Relaxed structures: Fm-3m TaC(100) on P-3m1 ZrSe2(0001)

6 cells of TaC(100) on 5 of ZrSe2(0001), with [01-1] along [1-100]; the film is strained by +4.3% and +0.4% in the plane and −0.5% along its normal. The learned potential PET-MAD placed the film on the substrate, for up to three pairs of terminations. DFT then relaxed up to 6 Å on each side of the interface, with the rest of the substrate held and the rest of the film rigid, and the same atoms of each slab alone.

The interface (36 C, 40 Se, 36 Ta and 20 Zr atoms), relaxed in r2SCAN+rVV10:
132
Lattice="0 6.5747 0 -9.4897 -3.2873 0 0 0 50.4" pbc="T T F"
Se -7.59 -2.192 7.465
Se -9.488 1.095 7.465
Se -5.692 1.095 7.465
Se -1.897 1.095 7.465
Se -3.795 4.383 7.465
Zr -7.597 -0.009 9.027
Zr -3.801 -0.009 9.027
Zr -5.699 3.279 9.027
Zr -1.903 3.279 9.027
Zr -0.005 6.566 9.027
Se -5.695 -1.094 10.585
Se -7.593 2.193 10.585
Se -3.797 2.193 10.585
Se -0.002 2.193 10.585
Se -1.899 5.48 10.585
Se -7.592 -2.192 13.603
Se -5.694 1.096 13.603
Se -1.898 1.096 13.603
Se -3.796 4.383 13.603
Se 0 4.383 13.603
Zr -7.592 0 15.171
Zr -3.796 0 15.171
Zr 0 0 15.171
Zr -5.694 3.287 15.171
Zr -1.898 3.287 15.171
Se -5.694 -1.096 16.738
Se -7.592 2.192 16.738
Se -3.796 2.192 16.738
Se 0 2.192 16.738
Se -1.898 5.479 16.738
Se -7.592 -2.192 19.796
Se -5.694 1.096 19.796
Se -1.898 1.096 19.796
Se -3.796 4.383 19.796
Se 0 4.383 19.796
Zr -7.592 0 21.363
Zr -3.796 0 21.363
Zr 0 0 21.363
Zr -5.694 3.287 21.363
Zr -1.898 3.287 21.363
Se -5.694 -1.096 22.931
Se -7.592 2.192 22.931
Se -3.796 2.192 22.931
Se 0 2.192 22.931
Se -1.898 5.479 22.931
Se -7.568 -2.187 25.947
Se -5.695 1.143 25.937
Se -1.885 1.126 25.928
Se -3.813 4.385 25.947
Se -0.015 4.409 25.931
Zr -7.593 0.032 27.444
Zr -3.795 0.031 27.44
Zr -0.002 0.034 27.475
Zr -5.694 3.306 27.541
Zr -1.899 3.319 27.486
Se -9.416 -1.067 29.098
Se -5.686 -1.047 29.106
Se -7.659 2.2 29.096
Se -3.741 2.196 29.094
Se -1.96 5.512 29.099
C -0.897 0.585 31.838
C -7.219 3.873 31.845
C -4.059 3.874 31.847
C -0.894 3.873 31.839
Ta -8.848 -1.063 31.907
Ta -5.644 -1.054 31.899
C -7.218 0.585 31.851
C -4.062 0.584 31.853
Ta -8.752 2.229 31.941
Ta -2.439 5.514 31.903
Ta -5.635 2.235 31.989
Ta -2.526 2.224 31.951
C -8.828 -1.061 34.031
C -5.642 -1.056 34.041
C -8.783 2.232 34.027
C -5.638 2.229 34.035
C -2.494 2.225 34.028
C -2.453 5.521 34.033
Ta -7.231 0.521 34.074
Ta -4.054 0.509 34.078
Ta -0.891 0.581 34.072
Ta -7.223 3.945 34.077
Ta -4.053 3.946 34.075
Ta -0.898 3.881 34.067
Ta -5.637 -1.059 36.247
Ta -8.797 -1.04 36.238
Ta -8.814 2.209 36.225
Ta -5.643 2.233 36.218
Ta -2.464 2.252 36.224
Ta -2.482 5.498 36.24
C -7.213 0.595 36.279
C -4.053 0.597 36.279
C -0.896 0.587 36.276
C -7.227 3.866 36.278
C -4.066 3.865 36.279
C -0.894 3.873 36.278
C -8.803 -1.057 38.47
C -5.639 -1.057 38.47
Ta -7.221 0.587 38.47
Ta -4.058 0.587 38.47
Ta -0.894 0.587 38.47
C -8.803 2.231 38.47
C -5.639 2.231 38.47
C -2.476 2.231 38.47
Ta -7.221 3.874 38.47
Ta -4.058 3.874 38.47
Ta -0.894 3.874 38.47
C -2.476 5.518 38.47
Ta -8.801 -1.059 40.632
Ta -5.638 -1.059 40.632
Ta -8.801 2.229 40.632
Ta -5.638 2.229 40.632
Ta -2.475 2.229 40.632
Ta -2.475 5.516 40.632
C -7.219 0.586 40.703
C -4.056 0.586 40.703
C -0.892 0.586 40.703
C -7.219 3.874 40.703
C -4.056 3.874 40.703
C -0.892 3.874 40.703
Ta -7.216 0.589 42.747
Ta -4.053 0.589 42.747
Ta -0.89 0.589 42.747
Ta -7.216 3.876 42.747
Ta -4.053 3.876 42.747
Ta -0.89 3.876 42.747
C -8.798 -1.058 42.955
C -5.634 -1.058 42.955
C -8.798 2.23 42.955
C -5.634 2.23 42.955
C -2.471 2.23 42.955
C -2.471 5.517 42.955

The strained slab of Fm-3m TaC(100) alone (36 C and 36 Ta atoms), relaxed in r2SCAN+rVV10:
72
Lattice="0 6.5747 0 -9.4897 -3.2873 0 0 0 25.6" pbc="T T F"
C -7.221 0.592 7.231
C -4.058 0.592 7.231
C -0.894 0.592 7.231
C -7.221 3.879 7.231
C -4.058 3.879 7.231
C -0.894 3.879 7.231
Ta -8.803 -1.052 7.414
Ta -5.639 -1.052 7.414
Ta -8.803 2.236 7.414
Ta -5.639 2.236 7.414
Ta -2.476 2.236 7.414
Ta -2.476 5.523 7.414
C -8.803 -1.052 9.469
C -5.639 -1.052 9.469
Ta -7.221 0.592 9.522
Ta -4.058 0.592 9.522
Ta -0.894 0.592 9.522
C -8.803 2.235 9.469
C -5.639 2.235 9.469
C -2.476 2.235 9.469
Ta -7.221 3.879 9.522
Ta -4.058 3.879 9.522
Ta -0.894 3.879 9.522
C -2.476 5.523 9.469
Ta -8.803 -1.052 11.671
Ta -5.639 -1.052 11.671
C -7.221 0.592 11.712
C -4.058 0.592 11.712
C -0.895 0.592 11.712
Ta -8.803 2.236 11.671
Ta -5.639 2.236 11.671
Ta -2.476 2.236 11.671
C -7.221 3.879 11.712
C -4.058 3.879 11.712
C -0.895 3.879 11.712
Ta -2.476 5.523 11.671
C -8.803 -1.052 13.902
C -5.639 -1.052 13.902
Ta -7.221 0.592 13.902
Ta -4.058 0.592 13.902
Ta -0.894 0.592 13.902
C -8.803 2.236 13.902
C -5.639 2.236 13.902
C -2.476 2.236 13.902
Ta -7.221 3.879 13.902
Ta -4.058 3.879 13.902
Ta -0.894 3.879 13.902
C -2.476 5.523 13.902
Ta -8.801 -1.054 16.064
Ta -5.638 -1.053 16.064
C -7.219 0.591 16.134
C -4.056 0.591 16.134
C -0.892 0.591 16.134
Ta -8.801 2.234 16.064
Ta -5.638 2.234 16.064
Ta -2.475 2.234 16.064
C -7.219 3.879 16.134
C -4.056 3.879 16.134
C -0.892 3.879 16.134
Ta -2.475 5.521 16.064
Ta -7.216 0.594 18.179
Ta -4.053 0.594 18.179
Ta -0.89 0.594 18.179
Ta -7.216 3.881 18.179
Ta -4.053 3.881 18.179
Ta -0.89 3.881 18.179
C -8.798 -1.052 18.387
C -5.635 -1.052 18.387
C -8.798 2.235 18.387
C -5.635 2.235 18.387
C -2.471 2.235 18.387
C -2.471 5.522 18.387
